Relaxed structures from a DFT study of the Σ27 (552)[1-10] symmetric tilt grain boundary in bcc W

They can include metastable forms and reference structures, such as a clean host or a free molecule. Learned potentials proposed many of the starting structures, and made any amorphous part.

One form of the boundary (W118), relaxed in r2SCAN:
118
Lattice="8.9633 0 0 4.4816 8.2333 0 0 0 25.9425" pbc="T T T"
W 6.718 7.498 0.021
W 11.208 7.498 0.021
W 4.482 5.975 0.439
W 8.963 5.972 0.463
W 6.727 4.445 0.887
W 11.2 4.445 0.887
W 4.482 2.933 1.291
W 8.963 2.927 1.294
W 2.241 1.41 1.723
W 6.722 1.41 1.723
W 4.482 8.096 2.184
W 8.963 8.095 2.16
W 6.719 6.583 2.607
W 11.208 6.583 2.607
W 4.482 5.109 2.984
W 8.963 5.077 3.044
W 2.227 3.515 3.521
W 6.736 3.515 3.521
W 4.482 1.988 3.8
W 8.963 1.968 3.835
W 2.308 0.401 4.284
W 6.655 0.401 4.284
W 8.963 7.213 4.94
W 4.482 7.357 5.036
W 6.72 5.772 5.165
W 11.207 5.772 5.165
W 4.482 4.118 5.423
W 8.963 4.009 5.541
W 1.342 1.691 6.267
W 7.621 1.691 6.267
W 4.482 1.806 6.451
W 2.345 4.007 7.06
W 6.618 4.007 7.06
W 4.482 5.764 7.426
W 8.963 5.756 7.388
W 6.698 7.232 7.607
W 11.228 7.232 7.607
W 8.963 0.382 8.256
W 4.482 0.303 8.401
W 2.289 1.925 8.738
W 6.675 1.925 8.738
W 8.963 3.454 8.973
W 4.482 3.47 9.084
W 6.724 5.026 9.541
W 11.202 5.026 9.541
W 4.482 6.528 9.976
W 8.963 6.503 9.983
W 6.707 8.031 10.41
W 11.219 8.031 10.41
W 8.963 1.352 10.824
W 4.482 1.345 10.882
W 2.243 2.871 11.266
W 6.72 2.871 11.266
W 4.482 4.393 11.692
W 8.963 4.367 11.668
W 6.726 5.911 12.122
W 11.2 5.911 12.122
W 4.482 7.441 12.561
W 8.963 7.432 12.554
W 2.236 0.736 12.992
W 6.727 0.736 12.992
W 4.482 2.262 13.434
W 8.963 2.258 13.41
W 2.245 3.789 13.858
W 6.718 3.789 13.858
W 4.482 5.306 14.265
W 8.963 5.301 14.262
W 6.722 6.823 14.694
W 11.204 6.823 14.694
W 4.482 0.139 15.131
W 8.963 0.138 15.155
W 2.237 1.65 15.578
W 6.726 1.65 15.578
W 8.963 3.124 15.955
W 4.482 3.156 16.015
W 6.709 4.719 16.493
W 11.218 4.719 16.493
W 8.963 6.245 16.771
W 4.482 6.265 16.806
W 6.79 7.832 17.256
W 11.137 7.832 17.256
W 4.482 1.021 17.911
W 8.963 0.876 18.008
W 2.238 2.461 18.136
W 6.725 2.461 18.136
W 8.963 4.115 18.394
W 4.482 4.224 18.512
W 5.824 6.542 19.238
W 12.103 6.542 19.238
W 8.963 6.427 19.423
W 6.826 4.226 20.031
W 11.1 4.226 20.031
W 4.482 2.477 20.36
W 8.963 2.47 20.398
W 2.217 1.001 20.578
W 6.747 1.001 20.578
W 4.482 7.851 21.227
W 8.963 7.931 21.372
W 6.77 6.309 21.71
W 11.156 6.309 21.71
W 4.482 4.779 21.944
W 8.963 4.763 22.056
W 2.243 3.207 22.512
W 6.72 3.207 22.512
W 8.963 1.705 22.947
W 4.482 1.73 22.954
W 2.226 0.202 23.382
W 6.737 0.202 23.382
W 4.482 6.881 23.796
W 8.963 6.889 23.853
W 6.725 5.362 24.237
W 11.202 5.362 24.237
W 4.482 3.866 24.639
W 8.963 3.84 24.663
W 2.245 2.322 25.093
W 6.719 2.322 25.093
W 4.482 0.802 25.525
W 8.963 0.793 25.532

One form of the boundary (W58), relaxed in r2SCAN:
{"group": "Pnnm", "cell": {"a": 8.233, "b": 25.653, "c": 4.482}, "sites": [["W", "2a", 0, 0, 0], ["W", "4g", 0.022, 0.6337, 0.5], ["W", "4g", 0.0314, 0.1813, 0.5], ["W", "4g", 0.0561, 0.4497, 0], ["W", "4g", 0.0735, 0.9166, 0.5], ["W", "4g", 0.0834, 0.723, 0], ["W", "4g", 0.1078, 0.2745, 0.5], ["W", "4g", 0.1131, 0.1011, 0], ["W", "4g", 0.1289, 0.5345, 0.5], ["W", "4g", 0.1456, 0.8345, 0], ["W", "4g", 0.17, 0.3487, 0], ["W", "4g", 0.1862, 0.0169, 0.5], ["W", "4g", 0.2036, 0.6197, 0], ["W", "4g", 0.2197, 0.2077, 0], ["W", "4g", 0.2408, 0.4338, 0.5]]}

One form of the boundary (W116), relaxed in r2SCAN:
116
Lattice="8.9633 0 0 0 8.2333 0 0 0 25.6384" pbc="T T T"
W 2.238 5.975 -0.002
W 6.725 5.975 -0.002
W 4.482 4.442 0.445
W 0 4.46 0.423
W 2.241 2.931 0.839
W 6.722 2.931 0.839
W 0 1.391 1.284
W 4.482 1.408 1.283
W 2.226 8.088 1.747
W 6.737 8.088 1.747
W 4.482 6.58 2.142
W 0 6.595 2.202
W 2.241 5.085 2.562
W 6.723 5.085 2.562
W 0 3.544 2.974
W 4.482 3.499 3.107
W 2.197 1.987 3.343
W 6.766 1.987 3.343
W 4.482 0.411 3.865
W 0 0.486 3.98
W 2.235 7.246 4.485
W 6.728 7.246 4.485
W 4.482 5.748 4.67
W 0 5.679 4.809
W 2.127 4.07 5.032
W 6.836 4.07 5.032
W 0 2.582 5.591
W 3.063 1.69 5.796
W 5.901 1.69 5.796
W 4.482 3.947 6.504
W 2.272 5.769 6.884
W 6.692 5.769 6.884
W 4.482 7.304 7.001
W 0 7.17 7.086
W 2.19 0.35 7.746
W 6.773 0.35 7.746
W 0 1.89 8.163
W 4.482 1.904 8.18
W 2.189 3.452 8.367
W 6.774 3.452 8.367
W 0 4.998 8.847
W 4.482 5.019 8.965
W 2.241 6.519 9.4
W 6.722 6.519 9.4
W 0 8.03 9.843
W 4.482 8.033 9.821
W 2.242 1.352 10.272
W 6.721 1.352 10.272
W 0 2.869 10.645
W 4.482 2.878 10.672
W 2.237 4.379 11.068
W 6.727 4.379 11.068
W 0 5.899 11.508
W 4.482 5.913 11.529
W 2.241 7.438 11.966
W 6.722 7.438 11.966
W 0 0.739 12.41
W 4.482 0.729 12.406
W 2.238 2.258 12.818
W 6.725 2.258 12.818
W 0 3.773 13.242
W 4.482 3.791 13.265
W 2.241 5.302 13.658
W 6.722 5.302 13.658
W 0 6.842 14.103
W 4.482 6.826 14.102
W 2.226 0.145 14.566
W 6.737 0.145 14.566
W 0 1.638 15.021
W 4.482 1.654 14.961
W 2.241 3.148 15.381
W 6.723 3.148 15.381
W 0 4.69 15.793
W 4.482 4.734 15.926
W 2.197 6.246 16.162
W 6.766 6.246 16.162
W 4.482 7.822 16.684
W 0 7.748 16.799
W 2.235 0.987 17.304
W 6.728 0.987 17.304
W 4.482 2.485 17.489
W 0 2.554 17.628
W 2.127 4.164 17.851
W 6.836 4.164 17.851
W 0 5.651 18.41
W 3.063 6.543 18.616
W 5.901 6.543 18.616
W 4.482 4.286 19.324
W 2.272 2.464 19.703
W 6.692 2.464 19.703
W 4.482 0.93 19.821
W 0 1.064 19.905
W 2.19 7.883 20.565
W 6.773 7.883 20.565
W 0 6.343 20.982
W 4.482 6.329 20.999
W 2.189 4.781 21.187
W 6.774 4.781 21.187
W 0 3.235 21.666
W 4.482 3.215 21.784
W 2.241 1.715 22.22
W 6.722 1.715 22.22
W 4.482 0.201 22.64
W 0 0.204 22.662
W 2.242 6.881 23.091
W 6.721 6.881 23.091
W 0 5.364 23.464
W 4.482 5.355 23.491
W 2.237 3.854 23.888
W 6.727 3.854 23.888
W 0 2.334 24.327
W 4.482 2.32 24.349
W 2.241 0.795 24.785
W 6.722 0.795 24.785
W 0 7.495 25.229
W 4.482 7.504 25.225

One form of the boundary (W60), relaxed in r2SCAN:
60
Lattice="4.4816 0 0 0 8.2333 0 0 0 26.5811" pbc="T T T"
W 1.12 7.013 0.385
W 3.361 5.503 0.795
W 1.12 3.96 1.241
W 3.361 2.415 1.644
W 1.12 0.887 2.132
W 3.361 7.606 2.546
W 1.12 6.153 3.017
W 3.361 4.651 3.258
W 1.12 2.943 3.792
W 3.361 1.355 4.167
W 3.361 3.59 5.49
W 1.12 5.141 5.487
W 3.361 6.75 5.553
W 1.12 8.195 6.148
W 3.361 1.424 6.858
W 1.12 3.013 7.262
W 3.361 4.636 7.75
W 1.12 6.157 7.993
W 3.361 7.605 8.447
W 1.12 0.899 8.904
W 3.361 2.426 9.394
W 1.12 3.967 9.808
W 3.361 5.504 10.225
W 1.12 7.016 10.633
W 3.361 0.305 11.085
W 1.12 1.826 11.504
W 3.361 3.359 11.954
W 1.12 4.884 12.374
W 3.361 6.416 12.805
W 1.12 7.933 13.229
W 3.361 1.22 13.676
W 1.12 2.73 14.085
W 3.361 4.273 14.531
W 1.12 5.818 14.934
W 3.361 7.346 15.423
W 1.12 0.627 15.836
W 3.361 2.08 16.307
W 1.12 3.582 16.548
W 3.361 5.29 17.083
W 1.12 6.878 17.457
W 1.12 1.483 18.844
W 3.361 3.092 18.777
W 1.12 4.644 18.78
W 3.361 0.038 19.439
W 1.12 6.81 20.149
W 3.361 5.221 20.552
W 1.12 3.597 21.04
W 3.361 2.077 21.283
W 1.12 0.629 21.737
W 3.361 7.334 22.195
W 1.12 5.807 22.685
W 3.361 4.267 23.098
W 1.12 2.729 23.516
W 3.361 1.217 23.924
W 1.12 7.928 24.375
W 3.361 6.407 24.794
W 1.12 4.874 25.244
W 3.361 3.349 25.665
W 1.12 1.817 26.096
W 3.361 0.301 26.52

One form of the boundary (W58), relaxed in r2SCAN:
{"group": "Pbam", "cell": {"a": 8.233, "b": 25.673, "c": 4.482}, "sites": [["W", "2a", 0, 0, 0], ["W", "4g", 0.0156, 0.6312, 0], ["W", "4g", 0.0713, 0.2718, 0], ["W", "4g", 0.1077, 0.0987, 0], ["W", "4g", 0.1296, 0.5323, 0], ["W", "4g", 0.1471, 0.8245, 0], ["W", "4g", 0.2323, 0.1921, 0], ["W", "4g", 0.2429, 0.4311, 0], ["W", "4h", 0.0448, 0.1852, 0.5], ["W", "4h", 0.057, 0.4493, 0.5], ["W", "4h", 0.0754, 0.9139, 0.5], ["W", "4h", 0.1057, 0.7213, 0.5], ["W", "4h", 0.1686, 0.345, 0.5], ["W", "4h", 0.1846, 0.0158, 0.5], ["W", "4h", 0.2021, 0.6151, 0.5]]}

The cleaved cell (W118), relaxed in r2SCAN:
118
Lattice="8.9633 0 0 4.4816 8.2333 0 0 0 38.9425" pbc="T T F"
W 2.24 1.199 6.98
W 6.725 1.199 6.98
W 4.482 2.627 7.336
W 8.964 2.626 7.337
W 6.725 4.16 7.748
W 11.203 4.16 7.748
W 4.482 5.63 8.108
W 8.964 5.631 8.105
W 6.723 7.168 8.488
W 11.204 7.168 8.488
W 4.482 0.412 8.833
W 8.964 0.407 8.833
W 2.241 1.976 9.351
W 6.723 1.976 9.351
W 4.482 3.484 9.783
W 8.964 3.485 9.784
W 6.723 5.02 10.211
W 11.204 5.02 10.211
W 4.482 6.526 10.625
W 8.964 6.529 10.621
W 6.723 8.057 11.05
W 11.205 8.057 11.05
W 8.964 1.345 11.491
W 4.482 1.35 11.498
W 2.242 2.886 11.959
W 6.722 2.886 11.959
W 4.482 4.411 12.383
W 8.964 4.404 12.38
W 6.726 5.941 12.806
W 11.202 5.941 12.806
W 4.482 7.462 13.222
W 8.964 7.462 13.215
W 2.24 0.755 13.656
W 6.725 0.755 13.656
W 4.482 2.271 14.104
W 8.964 2.268 14.095
W 2.244 3.797 14.53
W 6.72 3.797 14.53
W 4.482 5.319 14.939
W 8.964 5.32 14.938
W 6.721 6.836 15.362
W 11.206 6.836 15.362
W 4.482 0.153 15.791
W 8.964 0.15 15.815
W 2.239 1.664 16.245
W 6.725 1.664 16.245
W 8.964 3.136 16.629
W 4.482 3.171 16.677
W 6.709 4.736 17.174
W 11.219 4.736 17.174
W 8.964 6.261 17.433
W 4.482 6.283 17.471
W 6.789 7.85 17.918
W 11.138 7.85 17.918
W 4.482 1.029 18.577
W 8.964 0.895 18.67
W 2.242 2.471 18.796
W 6.722 2.471 18.796
W 8.964 4.147 19.067
W 4.482 4.236 19.177
W 5.828 6.545 19.896
W 12.099 6.545 19.896
W 8.964 6.476 20.071
W 6.83 4.233 20.691
W 11.098 4.233 20.691
W 4.482 2.491 21.025
W 8.964 2.482 21.052
W 2.219 1.011 21.24
W 6.745 1.011 21.24
W 4.482 7.86 21.876
W 8.964 7.944 22.047
W 6.774 6.316 22.371
W 11.154 6.316 22.371
W 4.482 4.793 22.601
W 8.964 4.77 22.718
W 2.241 3.213 23.175
W 6.723 3.213 23.175
W 4.482 1.741 23.618
W 8.964 1.708 23.601
W 2.222 0.209 24.042
W 6.742 0.209 24.042
W 4.482 6.882 24.444
W 8.964 6.9 24.507
W 6.73 5.372 24.888
W 11.198 5.372 24.888
W 4.482 3.876 25.296
W 8.964 3.853 25.322
W 2.244 2.339 25.744
W 6.721 2.339 25.744
W 4.482 0.815 26.174
W 8.964 0.817 26.184
W 6.717 7.513 26.603
W 11.21 7.513 26.603
W 4.482 5.984 27.008
W 8.964 5.969 27.066
W 6.727 4.447 27.498
W 11.2 4.447 27.498
W 4.482 2.923 27.914
W 8.964 2.93 27.918
W 2.255 1.406 28.347
W 6.709 1.406 28.347
W 4.482 8.135 28.759
W 8.964 8.108 28.78
W 6.719 6.591 29.201
W 11.209 6.591 29.201
W 4.482 5.079 29.608
W 8.964 5.033 29.74
W 2.23 3.535 30.101
W 6.734 3.535 30.101
W 8.964 2.01 30.432
W 4.482 2.051 30.481
W 2.247 0.523 30.837
W 6.717 0.523 30.837
W 4.482 7.247 31.228
W 8.964 7.264 31.217
W 6.682 5.774 31.618
W 11.246 5.774 31.618
W 4.482 4.298 31.963

The cleaved cell (W118), relaxed in r2SCAN:
118
Lattice="8.9633 0 0 4.4816 8.2333 0 0 0 38.9425" pbc="T T F"
W 6.791 1.173 6.836
W 4.549 2.63 7.113
W 6.683 4.107 7.482
W 2.291 4.168 7.505
W 4.502 5.635 7.846
W 8.946 5.623 7.88
W 11.185 7.171 8.202
W 6.726 7.136 8.265
W 4.478 0.411 8.591
W 8.944 0.384 8.589
W 2.218 1.911 8.995
W 6.741 1.956 9.135
W 8.975 3.444 9.421
W 4.483 3.456 9.507
W 6.715 4.99 9.931
W 11.219 4.975 9.906
W 4.473 6.512 10.346
W 8.967 6.496 10.333
W 6.723 8.034 10.765
W 11.196 8.016 10.778
W 4.475 1.316 11.205
W 8.964 1.324 11.197
W 2.239 2.842 11.627
W 6.719 2.858 11.687
W 4.477 4.38 12.102
W 8.967 4.366 12.059
W 6.722 5.912 12.514
W 11.203 5.9 12.526
W 4.48 7.439 12.936
W 8.96 7.426 12.936
W 2.24 0.726 13.365
W 6.721 0.73 13.374
W 4.472 2.248 13.814
W 8.97 2.243 13.798
W 2.238 3.772 14.238
W 6.725 3.771 14.24
W 8.959 5.289 14.65
W 4.484 5.289 14.653
W 6.717 6.807 15.075
W 11.206 6.807 15.075
W 4.481 0.123 15.501
W 8.961 0.122 15.525
W 2.239 1.633 15.955
W 6.722 1.635 15.954
W 8.964 3.104 16.339
W 4.481 3.142 16.386
W 6.707 4.708 16.89
W 11.216 4.707 16.874
W 8.963 6.232 17.142
W 4.478 6.255 17.184
W 6.788 7.82 17.628
W 11.137 7.822 17.633
W 4.48 0.997 18.293
W 8.963 0.868 18.379
W 2.244 2.444 18.51
W 6.718 2.44 18.512
W 8.967 4.112 18.772
W 4.478 4.21 18.888
W 5.819 6.521 19.609
W 12.095 6.525 19.614
W 8.973 6.422 19.796
W 6.832 4.209 20.399
W 11.098 4.207 20.406
W 4.481 2.464 20.738
W 8.962 2.462 20.766
W 2.214 0.991 20.953
W 6.75 0.993 20.957
W 4.483 7.839 21.598
W 8.962 7.924 21.747
W 6.773 6.295 22.082
W 11.156 6.294 22.081
W 4.486 4.771 22.306
W 8.962 4.749 22.435
W 2.24 3.19 22.889
W 6.723 3.188 22.884
W 4.482 1.716 23.33
W 8.964 1.685 23.316
W 2.225 0.186 23.757
W 6.737 0.187 23.759
W 4.48 6.861 24.161
W 8.966 6.877 24.219
W 6.723 5.349 24.6
W 11.204 5.345 24.6
W 4.488 3.845 25.005
W 8.956 3.825 25.029
W 2.243 2.315 25.459
W 6.72 2.315 25.461
W 4.481 0.798 25.902
W 8.963 0.788 25.905
W 6.718 7.489 26.315
W 11.209 7.502 26.323
W 4.48 5.962 26.732
W 8.965 5.962 26.748
W 6.721 4.426 27.204
W 11.206 4.438 27.162
W 4.486 2.906 27.633
W 8.958 2.902 27.634
W 2.241 1.376 28.064
W 6.72 1.385 28.067
W 4.494 8.092 28.494
W 8.951 8.089 28.495
W 6.72 6.563 28.918
W 11.206 6.586 28.9
W 4.477 5.045 29.345
W 8.965 5.044 29.348
W 2.241 3.531 29.752
W 6.72 3.489 29.873
W 4.495 1.989 30.249
W 8.947 1.989 30.25
W 2.24 0.501 30.625
W 6.722 0.464 30.576
W 4.487 7.208 30.983
W 8.956 7.209 30.982
W 6.722 5.718 31.362
W 11.203 5.701 31.37
W 4.441 4.227 31.763
W 9.001 4.225 31.763
W 2.244 2.752 32.106
